Relaxed structures: P-3m1 CaZn2As2(0001) on Fm-3m HfO2(111)

3 cells of CaZn2As2(0001) on 4 of HfO2(111), with [01-10] along [10-1]; the film is strained by −0.5% and −0.5% in the plane and +0.4% along its normal. The learned potential PET-MAD placed the film on the substrate, for up to three pairs of terminations. DFT then relaxed up to 6 Å on each side of the interface, with the rest of the substrate held and the rest of the film rigid, and the same atoms of each slab alone.

The strained slab of P-3m1 CaZn2As2(0001) alone (24 As, 12 Ca and 24 Zn atoms), relaxed in r2SCAN+rVV10:
60
Lattice="7.1247 0 0 -3.5624 6.1702 0 0 0 40.32" pbc="T T F"
Zn 0.271 0.798 7.362
Zn 3.833 2.856 7.36
Zn 0.271 4.912 7.361
As 2.646 0.799 7.735
As -0.917 2.856 7.734
As 2.645 4.912 7.741
Ca 5.019 0.799 9.686
Ca 1.458 2.858 9.686
Ca -2.105 4.912 9.685
As 0.272 0.799 11.492
As 3.834 2.856 11.492
As 0.271 4.913 11.492
Zn 2.647 0.8 12.264
Zn -0.915 2.857 12.264
Zn 2.647 4.914 12.264
Zn 0.274 0.797 14.077
Zn 3.837 2.853 14.077
Zn 0.274 4.91 14.077
As 2.649 0.798 14.855
As -0.913 2.855 14.855
As 2.649 4.912 14.855
Ca 5.024 0.799 16.666
Ca 1.461 2.855 16.666
Ca -2.101 4.912 16.666
As 0.273 0.8 18.476
As 3.836 2.856 18.476
As 0.273 4.913 18.476
Zn 2.647 0.8 19.252
Zn -0.915 2.857 19.252
Zn 2.647 4.914 19.252
Zn 0.274 0.797 21.066
Zn 3.837 2.853 21.066
Zn 0.274 4.91 21.066
As 2.649 0.798 21.843
As -0.913 2.855 21.843
As 2.649 4.912 21.843
Ca 5.024 0.799 23.654
Ca 1.461 2.855 23.654
Ca -2.101 4.912 23.654
As 0.273 0.8 25.465
As 3.836 2.856 25.465
As 0.273 4.913 25.465
Zn 2.647 0.8 26.241
Zn -0.915 2.857 26.241
Zn 2.647 4.914 26.241
Zn 0.274 0.797 28.055
Zn 3.837 2.853 28.055
Zn 0.274 4.91 28.055
As 2.649 0.798 28.828
As -0.913 2.855 28.828
As 2.649 4.912 28.828
Ca 5.026 0.802 30.634
Ca 1.464 2.859 30.634
Ca -2.099 4.916 30.634
As 0.271 0.798 32.578
As 3.833 2.854 32.578
As 0.271 4.911 32.578
Zn 2.647 0.799 32.96
Zn -0.916 2.856 32.96
Zn 2.647 4.912 32.96
